Relaxed point defects in AlGa2N3 (I-4m2)

Each is one defect in a periodic cell, named by the atoms that it adds and removes. Nearby atoms may have rearranged, and its site needn't be the most stable one. Unless it was free, the lattice is the bulk crystal's, which may come from another functional.

Al in place of one N atom (Al14Ga26N38, charge +4), loosely relaxed in r2SCAN:
78
Lattice="-7.882 1.5764 -6.6699 -1.5764 -7.882 -6.6699 -7.882 1.5764 6.6699" pbc="T T T"
Ga -6.262 -6.309 -8.864
Al -10.965 -4.731 -8.941
Ga -9.287 -2.919 -8.812
N -11.034 -3.255 -7.777
N -7.83 -6.308 -7.687
N -4.718 -6.312 -7.71
N -7.828 -3.146 -7.688
Al -14.183 -4.736 -6.667
Al -4.753 -4.715 -6.705
Al -11.036 -1.57 -6.659
Al -7.87 -4.727 -6.639
Al -7.865 -1.548 -6.638
Al -11.033 -4.732 -6.444
N -3.151 -4.683 -5.659
N -9.457 1.532 -5.657
N -15.777 -4.734 -5.612
N -12.642 -4.731 -5.579
N -9.425 -4.728 -5.578
N -6.287 -4.736 -5.606
N -12.613 -1.607 -5.639
N -9.463 -1.596 -5.633
N -6.3 -1.577 -5.616
Ga -3.257 -6.303 -4.763
Ga -15.61 -3.149 -4.583
Ga -6.338 -6.312 -4.496
Ga -6.325 -3.143 -4.487
Ga -3.155 -3.126 -4.485
Ga -12.621 -0.031 -4.494
Ga -9.466 -0.025 -4.484
Ga -6.273 -0.019 -4.483
Ga -12.606 -3.143 -4.448
Ga -9.45 -3.14 -4.441
N -4.734 -3.11 -3.363
N -1.566 -3.112 -3.367
N -11.04 -0.049 -3.361
N -7.872 -0.04 -3.368
N -7.852 -6.314 -3.317
N -4.645 -6.308 -3.281
N -11.039 -3.162 -3.328
N -7.875 -3.161 -3.328
N -14.21 -3.143 -3.309
N -14.186 0.001 -3.349
N -4.73 0.011 -3.324
Ga -11.031 -4.731 -2.193
Ga -7.917 -4.733 -2.199
Ga -4.902 -4.567 -2.205
Ga -14.148 -1.551 -2.201
Ga -11.03 -1.609 -2.192
Ga -7.871 -1.617 -2.187
Ga -4.739 -1.551 -2.195
Ga -1.577 -1.533 -2.187
Ga -11.207 1.41 -2.206
Ga -14.216 1.565 -2.202
Ga -7.711 1.342 -2.141
N -12.602 -1.567 -1.053
N -3.159 -1.609 -1.063
N -9.449 -1.549 -1.06
N -15.768 1.57 -1.051
N -9.458 1.675 -1.107
N -9.464 -4.724 -1.04
N -6.346 -4.726 -1.025
N -6.305 -1.572 -1.038
N -12.65 1.566 -1.026
Al -9.448 -3.133 -0.032
Al -6.309 -3.138 0.005
Al -12.617 -0.016 0.019
Al -9.453 -0.009 0.012
Al -6.281 -0.02 0.034
Al -3.174 -0.029 -0.036
N -11.024 0.021 1.037
N -7.877 0.028 1.033
N -7.901 -3.139 1.06
N -4.703 -0.009 1.068
Ga -7.861 -1.543 2.175
Ga -11.036 1.562 2.23
Ga -7.862 1.569 2.228
N -9.447 1.582 3.337
Al -7.87 1.57 6.641

Al in place of one N atom (Al14Ga26N38, charge +6), loosely relaxed in r2SCAN:
78
Lattice="-7.882 1.5764 -6.6699 -1.5764 -7.882 -6.6699 -7.882 1.5764 6.6699" pbc="T T T"
N -9.458 -4.729 -10.183
Ga -9.458 -6.305 -8.914
Ga -9.461 -3.152 -8.914
Ga -6.309 -6.36 -8.84
N -7.895 -6.334 -7.77
N -7.877 -3.253 -7.812
N -11.022 -3.123 -7.768
N -4.68 -6.312 -7.744
Al -7.878 -4.775 -6.716
Al -14.211 -4.718 -6.715
Al -11.038 -4.682 -6.715
Al -4.706 -4.741 -6.717
Al -7.894 -1.751 -6.746
Al -11.038 -1.554 -6.711
Al -7.883 0.865 -6.442
N -3.03 -4.87 -5.673
N -12.636 -4.722 -5.666
N -9.457 -4.728 -5.669
N -6.28 -4.736 -5.667
N -15.887 -4.59 -5.672
N -12.635 -1.574 -5.677
N -6.333 -1.553 -5.674
N -9.443 -1.55 -5.667
Al -1.576 -6.309 -5.573
Ga -6.371 -6.325 -4.561
Ga -12.546 -3.129 -4.562
Ga -9.483 -6.293 -4.535
Ga -9.432 -3.165 -4.534
Ga -6.287 -3.148 -4.546
Ga -12.611 0.002 -4.541
Ga -3.178 -3.074 -4.42
Ga -9.484 -0.079 -4.408
Ga -6.281 -0.076 -4.422
Ga -3.436 -6.309 -4.254
Ga -15.482 -3.144 -4.252
N -7.937 -6.335 -3.37
N -4.748 -3.151 -3.365
N -1.583 -3.167 -3.383
N -10.979 -3.121 -3.372
N -7.88 -3.135 -3.378
N -14.16 -0.038 -3.38
N -11.063 0.041 -3.378
N -7.876 0.016 -3.382
N -4.711 -0.002 -3.367
N -4.924 -6.282 -3.256
N -13.993 -3.175 -3.256
Ga -11.315 -4.719 -2.468
Ga -7.6 -4.738 -2.465
Ga -4.726 -4.674 -2.169
Ga -14.124 -1.56 -2.174
Ga -7.848 -1.562 -2.244
Ga -4.73 -1.575 -2.197
Ga -1.613 -1.588 -2.244
Ga -11.059 -1.539 -2.248
Ga -14.167 1.54 -2.248
Ga -11.099 1.563 -2.172
N -9.451 -1.387 -1.175
N -15.774 1.386 -1.176
N -6.353 -4.722 -1.071
N -6.321 -1.595 -1.074
N -3.139 -1.556 -1.074
N -9.463 1.677 -1.14
N -12.564 -1.577 -1.041
N -12.66 1.578 -1.041
Al -9.447 0.174 -0.074
Al -6.33 -3.157 -0.046
Al -12.611 0.001 -0.023
Al -6.302 -0.02 -0.042
Al -3.128 0.006 -0.046
Al -9.46 -2.445 0.227
N -8.007 -3.293 0.997
N -11.008 -0.023 0.997
N -7.897 -0.025 1.002
N -4.704 0.002 0.992
N -1.451 0.141 0.996
Ga -11.054 1.572 2.124
Ga -7.857 -1.497 2.259
N -9.459 1.56 3.29

Al in place of one N atom (Al14Ga26N38, charge -2), relaxed in r2SCAN:
78
Lattice="-7.882 1.5764 -6.6699 -1.5764 -7.882 -6.6699 -7.882 1.5764 6.6699" pbc="T T T"
Al -9.46 -6.292 -13.313
Al -9.461 -4.73 -10.004
Ga -6.331 -6.293 -8.881
Ga -9.454 -2.952 -8.714
N -4.744 -6.296 -7.727
N -7.809 -6.378 -7.614
N -11.109 -3.084 -7.615
N -7.806 -3.082 -7.615
Al -14.143 -4.763 -6.718
Al -11.021 -4.733 -6.697
Al -7.897 -4.729 -6.697
Al -4.776 -4.699 -6.717
Al -11.041 -1.525 -6.633
Al -7.851 -1.531 -6.62
N -15.696 -4.803 -5.724
N -3.223 -4.657 -5.723
N -12.594 -4.73 -5.635
N -9.459 -4.731 -5.638
N -6.325 -4.732 -5.634
N -12.603 -1.551 -5.597
N -9.448 -1.566 -5.613
N -6.281 -1.563 -5.589
Ga -3.359 -6.309 -4.622
Ga -15.561 -3.153 -4.62
Ga -6.397 -6.307 -4.489
Ga -12.522 -3.156 -4.489
Ga -9.422 -3.155 -4.487
Ga -6.297 -3.165 -4.481
Ga -3.15 -3.183 -4.453
Ga -9.446 0.022 -4.458
Ga -6.313 0.028 -4.454
Ga -12.613 -0.003 -4.435
N -7.951 -6.328 -3.332
N -4.883 -6.308 -3.344
N -14.036 -3.154 -3.344
N -7.864 -3.221 -3.337
N -4.731 -3.168 -3.338
N -10.969 -3.133 -3.331
N -1.58 -3.005 -3.323
N -7.883 -0.151 -3.325
N -14.203 -0.001 -3.331
N -11.022 -0.001 -3.331
N -4.732 0.014 -3.34
Ga -7.884 -4.768 -2.182
Ga -11.035 -4.693 -2.182
Ga -4.705 -4.746 -2.212
Ga -7.881 -1.667 -2.179
Ga -14.213 -1.581 -2.215
Ga -11.025 -1.566 -2.186
Ga -4.732 -1.576 -2.235
Ga -1.58 -1.489 -2.179
Ga -14.202 1.565 -2.187
Ga -11.011 1.58 -2.213
Ga -7.887 1.372 -2.044
N -6.293 -4.742 -1.057
N -12.625 -1.552 -1.077
N -6.278 -1.587 -1.071
N -3.185 -1.569 -1.072
N -12.601 1.548 -1.079
N -9.459 -4.73 -1.031
N -9.458 -1.597 -1.034
N -15.768 1.593 -1.034
N -9.535 1.502 -0.944
Al -9.46 -3.169 0.029
Al -6.252 -3.149 -0.036
Al -6.302 -0.054 0.038
Al -12.613 -0.002 0.002
Al -3.21 -0.006 -0.036
Al -9.493 -0.05 0.05
N -7.81 -3.079 0.946
N -1.651 -0.077 0.944
N -11.063 -0.016 1.081
N -7.895 -0.014 1.058
N -4.74 -0.03 1.075
Ga -7.899 -1.6 2.214
Ga -11.047 1.586 2.188
Ga -7.922 1.576 2.183
N -9.48 1.642 3.334

Al in place of one N atom (Al14Ga26N38, charge +3, atomic moments summing to 0.6 μB), loosely relaxed in r2SCAN:
78
Lattice="-7.882 1.5764 -6.6699 -1.5764 -7.882 -6.6699 -7.882 1.5764 6.6699" pbc="T T T"
Ga -6.245 -6.317 -8.856
Al -10.97 -4.695 -8.946
Ga -9.344 -2.922 -8.876
N -7.813 -6.327 -7.687
N -4.702 -6.317 -7.701
N -11.072 -3.236 -7.736
N -7.869 -3.153 -7.727
Al -14.183 -4.74 -6.663
Al -7.878 -4.739 -6.666
Al -4.755 -4.714 -6.709
Al -7.878 -1.563 -6.658
Al -11.044 -1.574 -6.649
Al -11.034 -4.731 -6.455
N -3.163 -4.66 -5.673
N -15.762 -4.768 -5.63
N -12.64 -4.734 -5.577
N -9.424 -4.73 -5.584
N -6.295 -4.739 -5.616
N -12.618 -1.604 -5.625
N -9.464 -1.594 -5.633
N -6.303 -1.603 -5.64
N -9.446 1.562 -5.623
Ga -3.225 -6.252 -4.716
Ga -6.338 -6.312 -4.491
Ga -15.691 -3.242 -4.464
Ga -6.327 -3.153 -4.49
Ga -3.151 -3.107 -4.496
Ga -12.621 -0.028 -4.485
Ga -9.451 -0.024 -4.473
Ga -6.275 -0.049 -4.498
Ga -12.601 -3.146 -4.444
Ga -9.441 -3.143 -4.444
N -4.734 -3.107 -3.362
N -1.571 -3.057 -3.375
N -7.861 -0.09 -3.372
N -11.036 -0.048 -3.356
N -7.862 -6.316 -3.318
N -4.683 -6.305 -3.269
N -14.169 -3.155 -3.301
N -11.024 -3.161 -3.329
N -7.87 -3.173 -3.324
N -14.192 0.004 -3.347
N -4.73 -0.004 -3.324
Ga -7.586 1.464 -2.339
Ga -11.023 -4.725 -2.189
Ga -7.919 -4.739 -2.193
Ga -4.911 -4.561 -2.192
Ga -14.161 -1.559 -2.211
Ga -11.024 -1.61 -2.19
Ga -7.865 -1.617 -2.181
Ga -4.741 -1.556 -2.177
Ga -1.58 -1.515 -2.182
Ga -11.191 1.422 -2.204
Ga -14.219 1.565 -2.199
N -12.608 -1.569 -1.063
N -9.443 -1.555 -1.053
N -9.436 1.699 -1.139
N -9.462 -4.724 -1.031
N -6.356 -4.727 -1.015
N -6.308 -1.597 -1.015
N -3.156 -1.599 -1.044
N -15.775 1.574 -1.046
N -12.648 1.564 -1.032
Al -6.333 -3.162 0.047
Al -9.445 -3.136 -0.014
Al -12.615 -0.019 0.004
Al -9.431 0.02 -0.026
Al -6.285 -0.019 0.022
Al -3.162 -0.019 -0.009
Al -15.746 3.147 -0.013
N -11.015 0.037 1.012
N -7.875 0.024 1.029
N -7.921 -3.191 1.117
N -4.706 -0.011 1.072
Ga -7.869 -1.55 2.173
Ga -11.037 1.562 2.226
Ga -7.865 1.566 2.222
N -9.449 1.596 3.336

Al in place of one N atom (Al14Ga26N38, charge +1, atomic moments summing to 0.6 μB), loosely relaxed in r2SCAN:
78
Lattice="-7.882 1.5764 -6.6699 -1.5764 -7.882 -6.6699 -7.882 1.5764 6.6699" pbc="T T T"
Ga -9.009 -6.265 -9.216
Al -10.978 -4.659 -8.984
Ga -6.238 -6.301 -8.859
Ga -9.3 -3.047 -8.918
N -7.81 -6.322 -7.689
N -4.699 -6.317 -7.701
N -11.155 -3.213 -7.694
N -7.824 -3.128 -7.695
Al -14.188 -4.744 -6.666
Al -7.877 -4.736 -6.679
Al -4.744 -4.727 -6.688
Al -11.056 -1.586 -6.667
Al -7.875 -1.563 -6.66
Al -11.05 -4.717 -6.486
N -15.751 -4.789 -5.676
N -3.168 -4.683 -5.67
N -9.468 1.534 -5.674
N -12.643 -4.739 -5.572
N -9.435 -4.729 -5.596
N -6.3 -4.74 -5.614
N -12.622 -1.588 -5.619
N -9.469 -1.594 -5.641
N -6.295 -1.605 -5.635
Ga -3.115 -6.299 -4.651
Ga -6.334 -6.305 -4.47
Ga -6.321 -3.156 -4.491
Ga -12.582 -3.139 -4.45
Ga -9.43 -3.141 -4.457
Ga -3.138 -3.14 -4.484
Ga -12.622 -0.016 -4.483
Ga -9.449 -0.011 -4.48
Ga -6.283 -0.039 -4.512
Ga -15.746 -3.324 -4.356
N -4.738 -3.109 -3.358
N -1.565 -3.074 -3.351
N -7.865 -0.081 -3.376
N -11.038 -0.04 -3.353
N -7.892 -6.313 -3.319
N -10.999 -3.159 -3.331
N -7.866 -3.17 -3.323
N -14.095 -3.142 -3.302
N -14.189 0.008 -3.343
N -4.735 -0.004 -3.324
N -4.793 -6.286 -3.221
Ga -11.024 -4.724 -2.188
Ga -7.927 -4.736 -2.19
Ga -4.933 -4.565 -2.171
Ga -14.142 -1.564 -2.203
Ga -11.014 -1.605 -2.188
Ga -7.867 -1.59 -2.19
Ga -4.752 -1.559 -2.178
Ga -1.59 -1.54 -2.18
Ga -11.187 1.45 -2.202
Ga -14.221 1.566 -2.196
N -9.455 1.73 -1.153
N -15.778 1.57 -1.053
N -9.468 -4.721 -1.031
N -6.387 -4.716 -0.996
N -12.587 -1.576 -1.05
N -9.436 -1.556 -1.045
N -6.318 -1.601 -1.006
N -3.173 -1.598 -1.049
N -12.653 1.549 -1.027
Al -9.423 0.052 -0.057
Al -9.447 -3.142 0.011
Al -12.606 -0.024 0.011
Al -6.295 -0.001 0.008
Al -3.169 -0.018 -0.011
Al -15.75 3.142 -0.018
Al -6.355 -3.167 0.077
N -11.003 0.026 1.017
N -7.881 0.022 1.027
N -4.718 -0.003 1.07
N -7.931 -3.221 1.155
Ga -7.88 -1.562 2.184
Ga -11.041 1.558 2.224
Ga -7.881 1.567 2.215
N -9.458 1.592 3.343

Al in place of one N atom (Al14Ga26N38, charge +5, atomic moments summing to 0.5 μB), loosely relaxed in r2SCAN:
78
Lattice="-7.882 1.5764 -6.6699 -1.5764 -7.882 -6.6699 -7.882 1.5764 6.6699" pbc="T T T"
N -9.458 -4.729 -10.179
Ga -9.465 -3.15 -8.911
Ga -6.283 -6.354 -8.847
N -7.884 -6.331 -7.771
N -7.882 -3.249 -7.802
N -11.033 -3.126 -7.771
N -4.675 -6.31 -7.738
Al -7.879 -4.775 -6.711
Al -14.204 -4.718 -6.712
Al -11.037 -4.682 -6.71
Al -4.712 -4.74 -6.713
Al -7.892 -1.743 -6.729
Al -11.041 -1.56 -6.709
Al -7.879 0.943 -6.547
N -3.039 -4.843 -5.667
N -12.633 -4.722 -5.661
N -9.458 -4.728 -5.662
N -6.284 -4.736 -5.661
N -15.878 -4.615 -5.667
N -12.632 -1.583 -5.669
N -9.448 -1.557 -5.664
N -6.33 -1.567 -5.662
Ga -9.478 -6.297 -4.523
Ga -6.373 -6.314 -4.537
Ga -9.437 -3.16 -4.522
Ga -6.299 -3.162 -4.52
Ga -12.543 -3.145 -4.537
Ga -12.612 0.002 -4.545
Ga -3.173 -3.089 -4.44
Ga -9.471 -0.06 -4.434
Ga -6.286 -0.064 -4.44
Ga -3.398 -6.307 -4.264
Ga -15.517 -3.15 -4.265
N -7.932 -6.328 -3.359
N -4.743 -3.152 -3.365
N -1.586 -3.169 -3.384
N -10.984 -3.13 -3.36
N -7.886 -3.143 -3.363
N -14.166 -0.043 -3.389
N -11.057 0.046 -3.389
N -7.873 0.019 -3.385
N -4.716 0 -3.366
N -4.898 -6.285 -3.268
N -14.018 -3.171 -3.268
Ga -11.153 -4.722 -2.345
Ga -7.762 -4.735 -2.344
Ga -7.844 -1.556 -2.255
Ga -1.617 -1.593 -2.255
Ga -11.062 -1.532 -2.264
Ga -14.163 1.534 -2.263
Ga -4.752 -4.679 -2.176
Ga -14.134 -1.562 -2.178
Ga -4.73 -1.576 -2.203
Ga -11.089 1.565 -2.177
Ga -7.876 1.576 -2.241
N -9.453 -1.361 -1.19
N -15.772 1.361 -1.189
N -6.358 -4.724 -1.066
N -6.32 -1.594 -1.071
N -3.14 -1.557 -1.07
N -9.459 1.674 -1.132
N -12.567 -1.575 -1.046
N -12.657 1.576 -1.045
Al -9.449 0.167 -0.059
Al -6.324 -3.16 -0.041
Al -12.611 0 -0.015
Al -6.3 -0.015 -0.04
Al -3.134 0.009 -0.042
Al -9.462 -2.521 0.12
Al -9.459 -4.73 0.978
N -8.002 -3.269 1.001
N -11.012 -0.009 1.008
N -7.892 -0.018 1.005
N -4.708 0.008 1
N -1.457 0.116 1.001
Ga -11.041 1.586 2.15
Ga -7.87 -1.515 2.235
N -9.454 1.569 3.305

Al in place of one N atom (Al14Ga26N38, charge -1, atomic moments summing to 0.6 μB), relaxed in r2SCAN:
78
Lattice="-7.882 1.5764 -6.6699 -1.5764 -7.882 -6.6699 -7.882 1.5764 6.6699" pbc="T T T"
Al -9.458 -6.301 -13.331
Al -9.462 -4.73 -9.999
Ga -6.324 -6.304 -8.876
Ga -9.516 -2.945 -8.67
N -4.74 -6.297 -7.728
N -7.789 -6.381 -7.594
N -11.131 -3.08 -7.594
N -7.836 -3.099 -7.641
Al -14.134 -4.771 -6.731
Al -11.027 -4.73 -6.68
Al -7.892 -4.73 -6.679
Al -4.785 -4.693 -6.731
Al -11.053 -1.516 -6.614
Al -7.857 -1.539 -6.629
N -15.695 -4.83 -5.742
N -3.225 -4.633 -5.743
N -12.601 -4.734 -5.628
N -9.459 -4.729 -5.632
N -6.318 -4.728 -5.628
N -12.618 -1.551 -5.586
N -9.449 -1.561 -5.609
N -6.284 -1.574 -5.602
Ga -3.358 -6.249 -4.675
Ga -15.564 -3.215 -4.673
Ga -6.375 -6.307 -4.483
Ga -12.547 -3.155 -4.484
Ga -9.433 -3.152 -4.481
Ga -6.298 -3.162 -4.477
Ga -3.157 -3.166 -4.461
Ga -9.446 0.021 -4.458
Ga -6.305 0.006 -4.463
Ga -12.612 -0.002 -4.427
N -7.931 -6.321 -3.332
N -4.826 -6.304 -3.349
N -14.096 -3.158 -3.348
N -7.869 -3.203 -3.336
N -4.729 -3.163 -3.335
N -10.991 -3.139 -3.333
N -1.586 -3.047 -3.32
N -7.876 -0.11 -3.322
N -14.207 0.002 -3.331
N -11.018 -0.004 -3.332
N -4.732 0.006 -3.337
Ga -7.884 -4.758 -2.187
Ga -11.035 -4.702 -2.187
Ga -4.716 -4.735 -2.205
Ga -14.22 -1.575 -2.219
Ga -11.028 -1.569 -2.191
Ga -7.88 -1.65 -2.183
Ga -4.731 -1.577 -2.22
Ga -1.58 -1.504 -2.184
Ga -14.197 1.568 -2.19
Ga -11.004 1.573 -2.219
Ga -7.825 1.364 -2.002
N -6.298 -4.741 -1.055
N -12.635 -1.551 -1.09
N -6.285 -1.589 -1.059
N -3.176 -1.567 -1.061
N -12.589 1.546 -1.091
N -9.46 -4.73 -1.036
N -9.456 -1.589 -1.042
N -9.505 1.521 -0.972
N -15.769 1.585 -1.042
Al -9.461 -3.16 0.01
Al -6.265 -3.153 -0.025
Al -12.611 -0.002 -0.008
Al -9.484 -0.04 0.04
Al -3.198 -0.003 -0.028
Al -6.289 -0.062 0.058
N -7.832 -3.107 0.976
N -1.63 -0.049 0.971
N -11.057 -0.008 1.069
N -7.893 -0.017 1.06
N -4.724 -0.03 1.086
Ga -7.898 -1.597 2.215
Ga -11.046 1.582 2.191
Ga -7.91 1.576 2.187
N -9.474 1.625 3.332
